Relaxed structures: Fm-3m Pt(100) on Pm-3m RbHgF3(100)

5 cells of Pt(100) on 2 of RbHgF3(100), with [031] along [011]; the film is strained by +2.9% and +2.9% in the plane and −5.0% along its normal. The learned potential PET-MAD placed the film on the substrate, for up to three pairs of terminations. DFT then relaxed up to 6 Å on each side of the interface, with the rest of the substrate held and the rest of the film rigid, and the same atoms of each slab alone.

The interface (F30Hg10Pt30Rb10), relaxed in r2SCAN+rVV10:
80
Lattice="4.5295 4.5295 0 -4.5295 4.5295 0 0 0 44.8" pbc="T T F"
F 2.248 2.269 6.629
F 2.248 6.798 6.629
Rb -0.012 4.524 7.052
Rb 4.517 4.524 7.052
Hg 2.257 2.265 8.848
Hg 2.257 6.794 8.848
F -0.007 2.247 8.968
F -2.286 4.529 8.966
F 2.244 4.529 8.966
F -0.007 6.776 8.968
F -2.265 2.267 11.12
F 2.265 2.267 11.12
Rb -0.007 4.522 11.214
Rb 4.523 4.522 11.214
Hg -2.265 2.265 13.381
F 0 2.265 13.381
Hg 2.265 2.265 13.381
F -2.265 4.53 13.381
F 2.265 4.529 13.381
F 0 6.794 13.381
Rb 0 0 15.646
F -2.265 2.265 15.646
F 2.265 2.265 15.646
Rb 0 4.53 15.646
Hg -2.265 2.265 17.91
F 0 2.265 17.91
Hg 2.265 2.265 17.91
F -2.265 4.53 17.91
F 2.265 4.529 17.91
F 0 6.794 17.91
Rb 0 0 20.175
F -2.265 2.265 20.175
F 2.265 2.265 20.175
Rb 0 4.53 20.175
Hg -2.265 2.265 22.44
F 0 2.265 22.44
Hg 2.265 2.265 22.44
F -2.265 4.53 22.44
F 2.265 4.529 22.44
F 0 6.794 22.44
Rb -0.073 0.136 24.322
Rb 0.126 4.438 24.323
F 1.876 2.47 24.735
F 2.512 6.441 24.728
F -0.067 6.826 25.542
F -2.23 4.471 25.582
Hg -1.86 6.303 26.791
Hg 1.785 7.195 26.776
F -0.455 0.758 27.305
F 0.461 3.746 27.312
Pt -0.987 4.091 28.82
Pt -3.525 4.979 28.813
Pt 1.908 3.209 28.894
Pt 2.662 5.886 28.9
Pt 0.003 6.79 28.901
Pt 0.016 2.271 30.736
Pt -2.687 3.163 30.731
Pt 3.653 4.107 30.74
Pt 0.903 4.957 30.745
Pt -1.827 5.891 30.728
Pt 1.829 3.162 32.605
Pt -0.893 4.098 32.59
Pt -3.616 4.961 32.587
Pt 2.727 5.899 32.606
Pt 0.008 6.793 32.585
Pt 0.011 2.266 34.443
Pt -2.707 3.172 34.443
Pt 3.634 4.078 34.443
Pt 0.917 4.984 34.443
Pt -1.801 5.89 34.443
Pt 1.825 3.173 36.308
Pt -0.893 4.079 36.308
Pt -3.611 4.985 36.308
Pt 2.731 5.891 36.308
Pt 0.013 6.797 36.308
Pt 0.014 2.269 38.127
Pt -2.703 3.175 38.127
Pt 3.638 4.08 38.127
Pt 0.92 4.986 38.127
Pt -1.798 5.892 38.127

The strained slab of Fm-3m Pt(100) alone (Pt30), relaxed in r2SCAN+rVV10:
30
Lattice="4.5295 4.5295 0 -4.5295 4.5295 0 0 0 22.4" pbc="T T F"
Pt 1.827 3.17 6.611
Pt -0.892 4.076 6.611
Pt -3.608 4.981 6.611
Pt 2.732 5.887 6.611
Pt 0.014 6.794 6.611
Pt 0.014 2.264 8.426
Pt -2.704 3.169 8.427
Pt 3.638 4.075 8.427
Pt 0.92 4.981 8.427
Pt -1.798 5.887 8.427
Pt 1.825 3.169 10.277
Pt -0.893 4.075 10.277
Pt -3.61 4.981 10.277
Pt 2.731 5.886 10.277
Pt 0.013 6.793 10.277
Pt 0.013 2.263 12.133
Pt -2.705 3.169 12.133
Pt 3.636 4.075 12.133
Pt 0.919 4.981 12.133
Pt -1.799 5.887 12.133
Pt 1.827 3.17 13.998
Pt -0.891 4.076 13.998
Pt -3.608 4.982 13.998
Pt 2.733 5.887 13.998
Pt 0.015 6.793 13.998
Pt 0.016 2.265 15.816
Pt -2.701 3.171 15.816
Pt 3.64 4.077 15.816
Pt 0.922 4.983 15.816
Pt -1.795 5.889 15.816

The interface (F30Hg10Pt30Rb10), relaxed in r2SCAN+rVV10:
80
Lattice="4.5295 4.5295 0 -4.5295 4.5295 0 0 0 46.08" pbc="T T F"
Hg 2.259 2.261 7.035
Hg 2.259 6.791 7.035
F -0.006 2.257 7.117
F -2.271 4.522 7.104
F 2.259 4.522 7.104
F -0.006 6.787 7.117
F 2.259 2.259 9.334
Rb -0.006 4.523 9.271
Rb 4.524 4.523 9.271
F 2.259 6.789 9.334
Hg -2.265 2.265 11.586
F 0 2.265 11.586
Hg 2.265 2.265 11.586
F -2.265 4.53 11.586
F 2.265 4.529 11.586
F 0 6.794 11.586
Rb 0 0 13.851
F -2.265 2.265 13.851
F 2.265 2.265 13.851
Rb 0 4.53 13.851
Hg -2.265 2.265 16.115
F 0 2.265 16.115
Hg 2.265 2.265 16.115
F -2.265 4.53 16.115
F 2.265 4.529 16.115
F 0 6.794 16.115
Rb 0 0 18.38
F -2.265 2.265 18.38
F 2.265 2.265 18.38
Rb 0 4.53 18.38
Hg -2.265 2.265 20.645
F 0 2.265 20.645
Hg 2.265 2.265 20.645
F -2.265 4.53 20.645
F 2.265 4.529 20.645
F 0 6.794 20.645
Rb -0.004 0.048 22.744
Rb 0 4.48 22.745
F -1.977 2.277 22.905
F 1.974 2.253 22.904
F -0.003 6.795 24.717
F -2.267 4.532 25.049
F 2.264 4.531 25.017
Hg 2.273 2.275 25.16
Hg 2.253 6.787 25.16
F -0.002 2.267 25.366
Rb -0.051 4.65 26.827
Rb 0.047 8.942 26.828
F 1.73 6.683 27.421
F -1.737 6.909 27.422
Pt 1.381 6.313 29.669
Pt -1.397 7.285 29.668
Pt -2.273 4.532 29.845
Pt -0.43 0.941 29.855
Pt 0.413 3.595 29.855
Pt 1.386 1.821 31.649
Pt -1.403 2.714 31.649
Pt 2.256 4.532 31.606
Pt -0.43 5.48 31.588
Pt 0.412 8.114 31.588
Pt -0.459 0.902 33.463
Pt 0.441 3.633 33.463
Pt -2.274 4.532 33.457
Pt 1.346 6.342 33.474
Pt -1.364 7.251 33.475
Pt 1.35 1.814 35.317
Pt -1.368 2.72 35.317
Pt 2.256 4.532 35.317
Pt -0.462 5.438 35.317
Pt 0.444 8.155 35.317
Pt -0.46 0.909 37.182
Pt 0.446 3.627 37.182
Pt -2.272 4.533 37.182
Pt 1.352 6.345 37.182
Pt -1.366 7.25 37.182
Pt 1.353 1.817 39
Pt -1.365 2.723 39
Pt 2.259 4.534 39
Pt -0.459 5.44 39
Pt 0.447 8.158 39
